Relaxed point defects in Ga7AlSb8 (F-43m)

Each is one defect in a periodic cell, named by the atoms that it adds and removes. Nearby atoms may have rearranged, and its site needn't be the most stable one. Unless it was free, the lattice is the bulk crystal's, which may come from another functional.

One Al vacancy (Al3Ga28Sb32), relaxed in r2SCAN+rVV10:
63
Lattice="0 12.2223 0 -12.2223 0 0 0 0 12.2223" pbc="T T T"
Al -6.111 0 0
Ga 0 0 0
Ga -9.156 3.066 0.001
Ga -3.066 3.066 -0.001
Ga -6.111 6.111 0
Al 0 6.111 0
Ga -9.156 9.156 -0.001
Ga -3.066 9.156 0.001
Sb -1.531 1.531 1.531
Sb -10.691 10.691 1.531
Sb -7.638 1.551 1.551
Sb -10.671 4.584 1.551
Sb -4.59 4.59 1.552
Sb -7.633 7.633 1.552
Sb -1.551 7.638 1.551
Sb -4.584 10.671 1.551
Ga -9.156 0.001 3.066
Ga -3.066 -0.001 3.066
Ga -6.161 3.128 3.128
Ga 0.001 3.066 3.066
Ga -9.094 6.062 3.128
Ga -3.128 6.161 3.128
Ga -6.062 9.094 3.128
Ga -0.001 9.156 3.066
Sb -10.671 1.551 4.584
Sb -4.59 1.552 4.59
Sb -1.552 4.59 4.59
Sb -10.671 7.633 4.59
Sb -7.633 10.671 4.59
Sb -1.551 10.671 4.584
Sb -7.448 4.774 4.774
Sb -4.774 7.448 4.774
Ga -6.111 0 6.111
Al 0 0 6.111
Ga -9.094 3.128 6.062
Ga 0 6.111 6.111
Ga -3.128 9.094 6.062
Ga -3.128 3.128 6.161
Ga -9.094 9.094 6.161
Sb -4.774 4.774 7.448
Sb -7.448 7.448 7.448
Sb -7.633 1.552 7.633
Sb -1.551 1.551 7.638
Sb -10.671 4.59 7.633
Sb -1.552 7.633 7.633
Sb -10.671 10.671 7.638
Sb -4.59 10.671 7.633
Ga -6.062 3.128 9.094
Ga -3.128 6.062 9.094
Ga -9.094 6.161 9.094
Ga -6.161 9.094 9.094
Ga -9.156 -0.001 9.156
Ga -3.066 0.001 9.156
Ga -0.001 3.066 9.156
Ga 0.001 9.156 9.156
Sb -10.691 1.531 10.691
Sb -4.584 1.551 10.671
Sb -7.633 4.59 10.671
Sb -1.551 4.584 10.671
Sb -10.671 7.638 10.671
Sb -4.59 7.633 10.671
Sb -7.638 10.671 10.671
Sb -1.531 10.691 10.691
